Relaxed structures: GaAs0.5625P0.375Sb0.0625/In0.125Al0.6875Ga0.1875P on GaAs(001)

Each layer is strained to the substrate's lattice, and an alloy is one quasirandom cell.

Bulk GaAs0.5625P0.375Sb0.0625, strained in its (001) plane (9 As, 16 Ga, 6 P and 1 Sb atoms), relaxed in r2SCAN+rVV10:
32
Lattice="7.9917 0 0 0 7.9917 0 0 0 11.1021" pbc="T T T"
Ga 3.982 7.99 0.649
Ga 3.996 3.999 0.698
Ga 7.99 4.047 0.743
Ga 0.011 7.94 0.695
P 2.011 4.013 2.052
P 5.979 4.013 2.057
As 2.012 7.98 2.059
As 5.978 7.98 2.066
Ga 2.001 2.034 3.381
Ga 5.992 2.05 3.409
Ga 2.048 5.964 3.427
Ga 5.942 5.946 3.454
As 0.018 1.997 4.806
As 3.979 1.999 4.809
As 0.017 5.995 4.806
P 3.977 5.994 4.803
Ga 3.91 4.051 6.14
Ga 0.096 3.997 6.19
Ga 3.99 7.938 6.198
Ga 0.003 7.989 6.247
As 2.019 4.011 7.661
Sb 5.982 4.005 7.65
As 2.013 7.977 7.657
As 5.977 7.97 7.659
Ga 5.937 1.916 9.132
Ga 2.051 2 9.062
Ga 2.001 5.993 9.109
Ga 5.993 6.063 9.181
As 0.011 1.997 10.457
P 3.981 1.995 10.461
P 0.013 5.995 10.46
P 3.984 5.996 10.459

A superlattice of the two layers (16 Al, 14 As, 28 Ga, 4 In, 33 P and 1 Sb atoms), relaxed in r2SCAN:
96
Lattice="7.9917 0 0 0 7.9917 0 0 0 32.7512" pbc="T T T"
Ga 4.016 4.017 0.736
Ga 4.031 7.976 0.652
Ga 7.964 7.964 0.713
Ga 7.976 4.032 0.765
As 2.019 7.988 2.027
P 2.01 4.012 2.061
P 5.984 4.029 2.106
As 5.978 7.965 2.122
Ga 2.006 2.028 3.383
Ga 5.988 2.053 3.437
Ga 2.043 5.977 3.421
Ga 5.946 5.945 3.504
As 0.025 1.993 4.819
As 3.973 1.997 4.826
As 0.028 6.001 4.83
P 3.964 5.999 4.818
Ga 0.103 3.995 6.203
Ga 3.903 4.053 6.15
Ga 3.987 7.938 6.218
Ga 0.005 0.001 6.27
As 2.022 4.012 7.675
Sb 5.979 4.008 7.658
As 2.014 7.978 7.677
As 5.975 7.971 7.678
Ga 5.931 1.921 9.149
Ga 2.053 2.003 9.071
Ga 2.002 5.991 9.122
Ga 5.988 6.061 9.198
As 0.017 2.005 10.457
P 3.971 1.996 10.478
P 0.016 5.991 10.467
P 3.976 5.999 10.484
Ga 3.962 0.004 11.78
Ga 3.989 3.997 11.82
Ga 0.024 7.946 11.783
Ga 0.001 4.046 11.855
As 5.996 0 13.136
P 2.006 4.013 13.184
P 5.98 4.005 13.162
As 1.986 7.985 13.2
Ga 1.976 2.047 14.532
Ga 6.011 2.036 14.508
Ga 5.954 5.966 14.511
Ga 2.027 5.956 14.57
As 4 1.919 15.888
As 7.958 5.973 15.933
P 4.017 6.068 15.86
As 7.983 2.02 15.982
Al 4.015 7.926 17.316
In 4.025 4.047 17.354
Al 7.963 4.022 17.397
Al 7.968 7.965 17.353
P 2.004 7.876 18.611
P 1.911 4.1 18.721
P 5.983 7.98 18.713
P 6.082 3.998 18.831
In 1.992 1.968 20.064
Al 6.001 1.975 20.088
Ga 1.984 6.009 20.088
Al 6.007 6.01 20.096
P 0 6.009 21.432
P 3.995 5.997 21.408
P 4.086 1.991 21.481
P 7.899 1.985 21.496
Ga 4.007 4.008 22.762
Al 7.979 4.009 22.759
Al 4.008 7.976 22.764
Al 7.981 7.98 22.761
P 1.988 0.003 24.049
P 1.997 3.992 24.076
P 5.995 4.003 24.1
P 6.006 7.98 24.073
Al 1.987 1.98 25.393
Al 6.009 1.979 25.395
Ga 1.986 6.008 25.382
Al 6.006 6.008 25.385
P 4.006 6.09 26.649
P 3.997 1.895 26.67
P 0.004 1.995 26.749
P 7.98 5.996 26.724
In 4.017 4.006 28.067
Al 7.981 4.013 28.057
Al 4.01 7.975 28.073
Al 7.982 7.975 28.068
P 6 0.001 29.435
P 1.899 4.089 29.423
P 1.997 7.897 29.356
P 6.105 3.993 29.501
In 1.973 1.986 30.806
Al 6.021 1.994 30.795
Ga 1.982 6.001 30.789
Al 6.015 5.998 30.779
P 4.005 5.977 32.086
P 7.987 5.998 32.129
P 4.1 2.02 32.172
P 7.887 2.003 32.24
